Relaxed crystal structures

Lu(BF4)F2 (P-4m2), relaxed in r2SCAN:
{"group": "P-4m2", "cell": {"a": 4.391, "c": 5.928}, "sites": [["Lu", "1a", 0, 0, 0], ["B", "1d", 0, 0, 0.5], ["F", "2g", 0, 0.5, 0.0625], ["F", "4j", 0.2446, 0, 0.3516]]}

Lu(BF4)F2 (P-4), relaxed in r2SCAN:
{"group": "P-4", "cell": {"a": 4.253, "c": 6.056}, "sites": [["Lu", "1a", 0, 0, 0], ["B", "1b", 0, 0, 0.5], ["F", "2g", 0, 0.5, 0.0276], ["F", "4h", 0.2136, 0.1467, 0.3576]]}
